Relaxed crystal structures

WNiSi (Cmcm), no spin, relaxed in r2SCAN:
{"group": "Cmcm", "cell": {"a": 4.789, "b": 8.024, "c": 7.57}, "sites": [["W", "8f", 0, 0.3356, 0.0654], ["Ni", "4a", 0, 0, 0], ["Ni", "4c", 0, 0.8162, 0.25], ["Si", "8g", 0.2512, 0.0782, 0.25]]}

W2CoNiSi2 (Cmcm), relaxed in r2SCAN:
{"group": "Cmcm", "cell": {"a": 4.757, "b": 8.053, "c": 7.548}, "sites": [["W", "8f", 0, 0.333, 0.0661], ["Co", "4a", 0, 0, 0], ["Ni", "4c", 0, 0.8147, 0.25], ["Si", "8g", 0.2502, 0.0761, 0.25]]}

W2CoNiSi2 (Cmcm), no spin, relaxed in r2SCAN:
{"group": "Cmcm", "cell": {"a": 4.759, "b": 8.046, "c": 7.544}, "sites": [["W", "8f", 0, 0.3332, 0.0658], ["Co", "4a", 0, 0, 0], ["Ni", "4c", 0, 0.8145, 0.25], ["Si", "8g", 0.2502, 0.0759, 0.25]]}

W2NiBeSi2 (Cmcm), relaxed in r2SCAN:
{"group": "Cmcm", "cell": {"a": 4.801, "b": 7.836, "c": 7.518}, "sites": [["W", "8f", 0, 0.3361, 0.061], ["Be", "4a", 0, 0, 0], ["Ni", "4c", 0, 0.8432, 0.25], ["Si", "8g", 0.2526, 0.0914, 0.25]]}

Re2CoNiSi2 (Cmcm), relaxed in r2SCAN:
{"group": "Cmcm", "cell": {"a": 4.71, "b": 7.85, "c": 7.566}, "sites": [["Re", "8f", 0, 0.3337, 0.0625], ["Ni", "4a", 0, 0, 0], ["Co", "4c", 0, 0.813, 0.25], ["Si", "8g", 0.2515, 0.0755, 0.25]]}

Re2MnNiSi2 (Cmcm), no spin, relaxed in r2SCAN:
{"group": "Cmcm", "cell": {"a": 4.702, "b": 7.905, "c": 7.634}, "sites": [["Re", "8f", 0, 0.3363, 0.0565], ["Ni", "4a", 0, 0, 0], ["Mn", "4c", 0, 0.8168, 0.25], ["Si", "8g", 0.2511, 0.0761, 0.25]]}

W2FeNiSi2 (Cmcm), relaxed in r2SCAN:
{"group": "Cmcm", "cell": {"a": 4.769, "b": 8.04, "c": 7.618}, "sites": [["W", "8f", 0, 0.3365, 0.0597], ["Ni", "4a", 0, 0, 0], ["Fe", "4c", 0, 0.8206, 0.25], ["Si", "8g", 0.2515, 0.0798, 0.25]]}

W2FeNiSi2 (Cmcm), no spin, relaxed in r2SCAN:
{"group": "Cmcm", "cell": {"a": 4.747, "b": 8.006, "c": 7.629}, "sites": [["W", "8f", 0, 0.3362, 0.0591], ["Ni", "4a", 0, 0, 0], ["Fe", "4c", 0, 0.8206, 0.25], ["Si", "8g", 0.2513, 0.0801, 0.25]]}

Fe3NiBeSi3 (R3), relaxed in r2SCAN:
{"group": "R3", "cell": {"a": 6.232, "c": 7.602}, "sites": [["Ni", "3a", 0, 0, 0.138], ["Fe", "9b", 0.3517, 0.4278, 0.2823], ["Be", "3a", 0, 0, 0.8442], ["Si", "9b", 0.2932, 0.9077, 0.0466]]}

Fe3NiBeSi3 (R3), no spin, relaxed in r2SCAN:
{"group": "R3", "cell": {"a": 6.14, "c": 7.625}, "sites": [["Ni", "3a", 0, 0, 0.138], ["Fe", "9b", 0.3522, 0.4229, 0.2834], ["Be", "3a", 0, 0, 0.833], ["Si", "9b", 0.2978, 0.9073, 0.0566]]}

MoNiSi (Cmcm), relaxed in r2SCAN:
{"group": "Cmcm", "cell": {"a": 4.803, "b": 8.021, "c": 7.564}, "sites": [["Mo", "8f", 0, 0.3362, 0.0661], ["Ni", "4a", 0, 0, 0], ["Ni", "4c", 0, 0.8171, 0.25], ["Si", "8g", 0.2514, 0.0787, 0.25]]}
